Relaxed structures from a DFT study of these cases:
- HfCl4 adsorbed on a full inhibitor layer of 1,3-diisopropylimidazol-2-ylidene (bound by IiPr → C9H15N2* + ½ H2; 1.3 per nm²) on bare W(110)
- the reaction HfCl4 → HfCl3* + Cl* at a full inhibitor layer of 1,3-diisopropylimidazol-2-ylidene (bound by IiPr → C9H15N2* + ½ H2; 1.3 per nm²) on bare W(110)
- HfCl4 adsorbed on a full inhibitor layer of 1,3-diisopropylimidazol-2-ylidene (bound by IiPr → C9H15N2* + ½ H2; 1.3 per nm²), less one molecule per cell, on bare W(110)
- the reaction HfCl4 → HfCl3* + Cl* at a full inhibitor layer of 1,3-diisopropylimidazol-2-ylidene (bound by IiPr → C9H15N2* + ½ H2; 1.3 per nm²), less one molecule per cell, on bare W(110)

They can include metastable forms and reference structures, such as a clean host or a free molecule. Learned potentials proposed many of the starting structures, and made any amorphous part.

A slab (C9Cl4H15HfN2W84), relaxed in r2SCAN+rVV10 with the first 42 atoms held:
115
Lattice="12.9382 0 0 -5.9863 11.47 0 0 0 25" pbc="T T F"
W 3.862 0.273 6
W 11.586 0.819 6
W 6.373 1.365 6
W 1.159 1.912 6
W 8.883 2.458 6
W 3.669 3.004 6
W -1.545 3.55 6
W 6.179 4.096 6
W 0.965 4.643 6
W 8.69 5.189 6
W 3.476 5.735 6
W -1.738 6.281 6
W 5.986 6.827 6
W 0.772 7.374 6
W 8.497 7.92 6
W 3.283 8.466 6
W -1.931 9.012 6
W 5.793 9.558 6
W 0.579 10.104 6
W -4.635 10.651 6
W 3.09 11.197 6
W 0 0 8.235
W 7.724 0.546 8.235
W 2.51 1.092 8.235
W 10.235 1.639 8.235
W 5.021 2.185 8.235
W -0.193 2.731 8.235
W 7.531 3.277 8.235
W 2.317 3.823 8.235
W 10.042 4.37 8.235
W 4.828 4.916 8.235
W -0.386 5.462 8.235
W 7.338 6.008 8.235
W 2.124 6.554 8.235
W -3.09 7.101 8.235
W 4.635 7.647 8.235
W -0.579 8.193 8.235
W 7.145 8.739 8.235
W 1.931 9.285 8.235
W -3.283 9.832 8.235
W 4.441 10.378 8.235
W -0.772 10.924 8.235
W 3.71 2.989 10.438
W 0.933 4.663 10.432
W 3.851 0.267 10.477
W 11.594 0.829 10.5
W 6.376 1.361 10.478
W 1.15 1.9 10.472
W 8.878 2.453 10.472
W -1.549 3.544 10.473
W 6.186 4.102 10.493
W 8.695 5.191 10.479
W 3.477 5.734 10.462
W -1.74 6.281 10.457
W 5.966 6.82 10.474
W 0.779 7.382 10.477
W 8.502 7.91 10.469
W 3.274 8.46 10.501
W -1.936 8.996 10.479
W 5.79 9.573 10.467
W 0.58 10.105 10.473
W -4.63 10.647 10.487
W 3.087 11.191 10.474
W 2.306 3.836 12.45
W 7.737 0.528 12.637
W 10.216 1.665 12.606
W 5.02 2.171 12.637
W 7.535 3.253 12.633
W 10.03 4.353 12.611
W -0.408 5.468 12.569
W 4.586 7.617 12.603
W -0.581 8.211 12.624
W 7.13 8.689 12.613
W 1.952 9.293 12.644
W -0.754 10.901 12.612
W 12.913 0.04 12.706
W 2.496 1.064 12.715
W 7.329 5.964 12.739
W -3.079 7.089 12.703
W -3.26 9.873 12.701
W 4.468 10.36 12.701
W -0.185 2.739 12.774
W 4.816 4.905 12.771
W 2.104 6.558 12.764
C -4.096 8.72 14.281
C 5.987 10.848 14.646
C 6.982 7.413 14.707
N 7.437 8.775 14.678
H 4.889 10.54 14.73
C 8.15 6.534 14.769
N -3.6 7.41 14.767
Hf 2.406 3.874 14.982
Cl 3.453 1.574 15.136
H 11.943 0.337 15.177
H -0.931 8.164 15.245
Cl 1.669 6.23 15.335
H 6.071 7.213 15.258
Cl 0.102 2.996 15.409
Cl 4.74 4.734 15.359
H -1.508 5.744 15.436
H 8.179 5.716 15.477
C 6.779 9.851 15.51
H -4.424 11.106 15.737
H -2.052 9.416 15.81
C -2.784 7.374 16.029
C -1.682 8.411 16.011
C -2.204 5.986 16.244
H 6.098 9.287 16.157
H 9.98 5.199 16.287
C -5.118 10.547 16.365
H -3.493 7.609 16.836
H -1.166 8.4 16.972
H -4.55 9.829 16.961
H -5.613 11.246 17.04
H -1.648 5.968 17.182

A slab (C9H15N2W84), relaxed in r2SCAN+rVV10 with the first 42 atoms held:
110
Lattice="12.9382 0 0 -5.9863 11.47 0 0 0 25" pbc="T T F"
W 3.862 0.273 6
W 11.586 0.819 6
W 6.373 1.365 6
W 1.159 1.912 6
W 8.883 2.458 6
W 3.669 3.004 6
W -1.545 3.55 6
W 6.179 4.096 6
W 0.965 4.643 6
W 8.69 5.189 6
W 3.476 5.735 6
W -1.738 6.281 6
W 5.986 6.827 6
W 0.772 7.374 6
W 8.497 7.92 6
W 3.283 8.466 6
W -1.931 9.012 6
W 5.793 9.558 6
W 0.579 10.104 6
W -4.635 10.651 6
W 3.09 11.197 6
W 0 0 8.235
W 7.724 0.546 8.235
W 2.51 1.092 8.235
W 10.235 1.639 8.235
W 5.021 2.185 8.235
W -0.193 2.731 8.235
W 7.531 3.277 8.235
W 2.317 3.823 8.235
W 10.042 4.37 8.235
W 4.828 4.916 8.235
W -0.386 5.462 8.235
W 7.338 6.008 8.235
W 2.124 6.554 8.235
W -3.09 7.101 8.235
W 4.635 7.647 8.235
W -0.579 8.193 8.235
W 7.145 8.739 8.235
W 1.931 9.285 8.235
W -3.283 9.832 8.235
W 4.441 10.378 8.235
W -0.772 10.924 8.235
W 3.86 0.27 10.472
W 11.584 0.817 10.478
W 6.368 1.363 10.475
W 1.157 1.903 10.472
W 8.876 2.455 10.465
W 3.669 3.003 10.476
W -1.548 3.55 10.465
W 6.185 4.102 10.483
W 0.967 4.643 10.476
W 8.694 5.194 10.479
W 3.472 5.726 10.468
W -1.729 6.277 10.454
W 5.975 6.833 10.462
W 0.774 7.376 10.474
W 8.505 7.908 10.472
W 3.285 8.47 10.486
W -1.935 8.999 10.482
W 5.787 9.574 10.467
W 0.579 10.105 10.47
W -4.634 10.637 10.48
W 3.082 11.191 10.475
W 7.729 0.534 12.635
W 2.485 1.087 12.639
W 10.205 1.669 12.603
W 5.013 2.176 12.641
W -0.204 2.738 12.632
W 7.527 3.26 12.639
W 2.309 3.81 12.645
W 10.045 4.361 12.606
W 4.815 4.905 12.637
W -0.384 5.458 12.616
W 2.125 6.54 12.638
W 4.599 7.614 12.619
W -0.566 8.197 12.624
W 7.126 8.697 12.619
W 1.952 9.29 12.649
W -0.765 10.925 12.632
W 12.893 0.045 12.705
W -3.069 7.086 12.706
W -3.265 9.887 12.709
W 4.467 10.357 12.694
W 7.328 5.965 12.756
C -4.117 8.727 14.274
C 6.948 7.452 14.712
N 7.425 8.806 14.684
H 4.884 10.52 14.726
C 5.971 10.866 14.655
C 8.101 6.55 14.779
N -3.634 7.413 14.767
H 11.891 0.352 15.188
H 6.03 7.272 15.259
H -0.99 8.233 15.354
H -1.489 5.815 15.524
H 8.122 5.751 15.509
C 6.79 9.893 15.517
H -4.413 11.167 15.68
H -2.165 9.454 15.865
C -2.855 7.394 16.052
C -1.78 8.459 16.083
H 6.132 9.341 16.198
H 9.956 5.212 16.251
C -2.25 6.02 16.283
C -5.086 10.608 16.332
H -3.6 7.605 16.835
H -4.497 9.901 16.919
H -5.57 11.306 17.016
H -1.315 8.463 17.071
H -1.769 5.999 17.262

A slab (C9Cl4H15HfN2W84), relaxed in r2SCAN+rVV10 with the first 42 atoms held:
115
Lattice="12.9382 0 0 -5.9863 11.47 0 0 0 25" pbc="T T F"
W 3.862 0.273 6
W 11.586 0.819 6
W 6.373 1.365 6
W 1.159 1.912 6
W 8.883 2.458 6
W 3.669 3.004 6
W -1.545 3.55 6
W 6.179 4.096 6
W 0.965 4.643 6
W 8.69 5.189 6
W 3.476 5.735 6
W -1.738 6.281 6
W 5.986 6.827 6
W 0.772 7.374 6
W 8.497 7.92 6
W 3.283 8.466 6
W -1.931 9.012 6
W 5.793 9.558 6
W 0.579 10.104 6
W -4.635 10.651 6
W 3.09 11.197 6
W 0 0 8.235
W 7.724 0.546 8.235
W 2.51 1.092 8.235
W 10.235 1.639 8.235
W 5.021 2.185 8.235
W -0.193 2.731 8.235
W 7.531 3.277 8.235
W 2.317 3.823 8.235
W 10.042 4.37 8.235
W 4.828 4.916 8.235
W -0.386 5.462 8.235
W 7.338 6.008 8.235
W 2.124 6.554 8.235
W -3.09 7.101 8.235
W 4.635 7.647 8.235
W -0.579 8.193 8.235
W 7.145 8.739 8.235
W 1.931 9.285 8.235
W -3.283 9.832 8.235
W 4.441 10.378 8.235
W -0.772 10.924 8.235
W 3.866 0.281 10.481
W 11.58 0.809 10.478
W 6.366 1.364 10.474
W 1.158 1.904 10.47
W 8.874 2.453 10.466
W 3.675 3.008 10.487
W -1.549 3.544 10.464
W 6.193 4.097 10.47
W 0.965 4.648 10.468
W 8.702 5.199 10.466
W 3.469 5.714 10.458
W -1.727 6.281 10.458
W 5.971 6.824 10.473
W 0.764 7.388 10.464
W 8.509 7.909 10.474
W 3.282 8.464 10.496
W -1.948 9.003 10.478
W 5.788 9.561 10.471
W 0.581 10.104 10.476
W -4.64 10.638 10.478
W 3.081 11.186 10.473
W 7.725 0.538 12.64
W 2.471 1.086 12.627
W 10.209 1.647 12.608
W -0.244 2.705 12.622
W 7.562 3.263 12.59
W 10.049 4.363 12.603
W -0.427 5.422 12.593
W -0.566 8.173 12.617
W 7.134 8.681 12.627
W -0.764 10.955 12.626
W 12.891 0.032 12.7
W 4.994 2.16 12.693
W 2.241 3.835 12.7
W 4.88 4.889 12.657
W 7.385 5.99 12.733
W 2.108 6.534 12.674
W -3.052 7.101 12.746
W 4.608 7.581 12.659
W 1.994 9.35 12.677
W -3.266 9.912 12.696
W 4.468 10.323 12.702
C -4.078 8.783 14.287
Cl 1.129 8.018 14.578
C 5.957 10.815 14.644
C 7.075 7.388 14.722
N 7.457 8.775 14.686
H 4.858 10.515 14.728
C 8.287 6.57 14.757
N -3.518 7.51 14.793
Cl 5.237 3.713 14.956
Hf 3.392 5.482 14.962
H 11.915 0.308 15.168
Cl 1.903 3.59 15.324
H 6.192 7.153 15.299
H 8.369 5.732 15.439
H -1.254 8.896 15.441
H -1.126 6.278 15.51
C 6.738 9.816 15.515
H -4.506 11.107 15.868
H -2.518 5.352 16.074
C -2.78 7.523 16.106
H 6.041 9.218 16.111
C -1.941 6.265 16.239
C -1.948 8.778 16.272
H -2.559 9.677 16.314
C -5.224 10.516 16.441
Cl 3.972 7.14 16.576
H -3.573 7.512 16.869
H -4.682 9.797 17.057
H -5.776 11.184 17.103
H -1.511 6.219 17.241
H -1.37 8.698 17.195
